Relaxed structures: I41/amd HfSiO4(100) on Fm-3m CaF2(111)

2 cells of HfSiO4(100) on 6 of CaF2(111), with [010] along [1-21]; the film is strained by +1.4% and −3.5% in the plane and +1.1% along its normal. The learned potential PET-MAD placed the film on the substrate, for up to three pairs of terminations. DFT then relaxed up to 6 Å on each side of the interface, with the rest of the substrate held and the rest of the film rigid, and the same atoms of each slab alone.

The strained slab of I41/amd HfSiO4(100) alone (24 Hf, 96 O and 24 Si atoms), relaxed in r2SCAN+rVV10:
144
Lattice="0 6.6465 0 -11.5121 0 0 0 0 32" pbc="T T F"
O -8.154 1.334 6.51
O -2.398 1.334 6.51
O -9.187 4.657 6.511
O -3.431 4.657 6.511
O -10.457 0.139 7.586
O -4.701 0.139 7.586
Si -9.342 1.334 7.583
Si -3.586 1.334 7.583
O -10.457 2.53 7.586
O -4.701 2.53 7.585
O -6.884 3.462 7.586
O -1.128 3.462 7.586
Si -7.999 4.657 7.583
Si -2.243 4.657 7.583
O -6.884 5.853 7.586
O -1.128 5.853 7.587
Hf -6.546 1.334 7.769
Hf -0.789 1.334 7.769
Hf -10.796 4.657 7.769
Hf -5.04 4.657 7.769
O -8.405 1.335 8.941
O -2.649 1.335 8.941
O -8.936 4.657 8.942
O -3.18 4.657 8.942
O -6.133 1.335 9.809
O -0.377 1.335 9.809
O -11.209 4.657 9.81
O -5.453 4.657 9.81
O -9.797 0.101 11.023
O -4.041 0.101 11.023
Si -10.83 1.335 11.031
Hf -7.968 1.335 11.02
Si -5.074 1.335 11.031
Hf -2.212 1.335 11.02
O -9.798 2.568 11.024
O -4.042 2.568 11.024
O -7.543 3.424 11.025
O -1.787 3.424 11.025
Hf -9.373 4.658 11.021
Si -6.511 4.658 11.031
Hf -3.617 4.658 11.021
Si -0.755 4.658 11.031
O -7.544 5.891 11.023
O -1.788 5.891 11.023
O -6.1 1.332 12.262
O -0.344 1.332 12.262
O -11.241 4.661 12.263
O -5.484 4.661 12.263
O -8.362 1.334 13.107
O -2.606 1.334 13.107
O -8.981 4.659 13.108
O -3.225 4.659 13.108
O -10.418 0.097 14.344
O -4.662 0.097 14.344
Si -9.392 1.335 14.342
Hf -6.513 1.335 14.342
Si -3.636 1.335 14.342
Hf -0.757 1.335 14.342
O -10.419 2.571 14.341
O -4.663 2.571 14.341
O -6.922 3.42 14.341
O -1.166 3.42 14.341
Hf -10.828 4.658 14.342
Si -7.949 4.658 14.342
Hf -5.072 4.658 14.342
Si -2.192 4.658 14.342
O -6.925 5.897 14.343
O -1.169 5.897 14.343
O -8.363 1.338 15.578
O -2.607 1.338 15.578
O -8.979 4.655 15.577
O -3.222 4.655 15.577
O -6.103 1.336 16.423
O -0.347 1.336 16.423
O -11.24 4.657 16.421
O -5.484 4.657 16.421
O -9.8 0.097 17.655
O -4.044 0.097 17.655
Si -10.827 1.335 17.657
Hf -7.95 1.335 17.657
Si -5.071 1.335 17.657
Hf -2.194 1.335 17.657
O -9.803 2.574 17.658
O -4.047 2.574 17.658
O -7.54 3.421 17.659
O -1.784 3.421 17.659
Hf -9.391 4.658 17.657
Si -6.514 4.658 17.657
Hf -3.635 4.658 17.657
Si -0.757 4.658 17.657
O -7.542 5.894 17.656
O -1.786 5.894 17.656
O -6.1 1.332 18.892
O -0.344 1.332 18.892
O -11.241 4.661 18.893
O -5.484 4.661 18.893
O -8.362 1.334 19.736
O -2.606 1.334 19.736
O -8.981 4.659 19.738
O -3.225 4.659 19.738
O -10.422 0.101 20.974
O -4.666 0.101 20.974
Si -9.39 1.333 20.968
Hf -6.495 1.335 20.98
Si -3.634 1.333 20.968
Hf -0.739 1.335 20.98
O -10.421 2.567 20.971
O -4.665 2.567 20.971
O -6.921 3.424 20.972
O -1.165 3.424 20.972
Hf -10.847 4.658 20.98
Si -7.952 4.657 20.969
Hf -5.091 4.658 20.98
Si -2.196 4.657 20.969
O -6.921 5.891 20.974
O -1.165 5.891 20.974
O -8.334 1.335 22.191
O -2.578 1.335 22.191
O -9.009 4.656 22.192
O -3.253 4.656 22.192
O -6.06 1.335 23.059
O -0.304 1.335 23.059
O -11.281 4.656 23.06
O -5.525 4.656 23.06
Hf -7.911 1.334 24.229
Hf -2.155 1.334 24.229
Hf -9.431 4.657 24.23
Hf -3.675 4.657 24.23
O -9.764 0.135 24.42
O -4.008 0.135 24.42
Si -10.877 1.333 24.419
Si -5.121 1.333 24.419
O -9.765 2.532 24.421
O -4.008 2.532 24.421
O -7.578 3.459 24.422
O -1.822 3.459 24.422
Si -6.464 4.655 24.419
Si -0.708 4.655 24.419
O -7.576 5.854 24.419
O -1.82 5.854 24.419
O -6.304 1.333 25.496
O -0.548 1.333 25.496
O -11.039 4.658 25.497
O -5.283 4.658 25.497
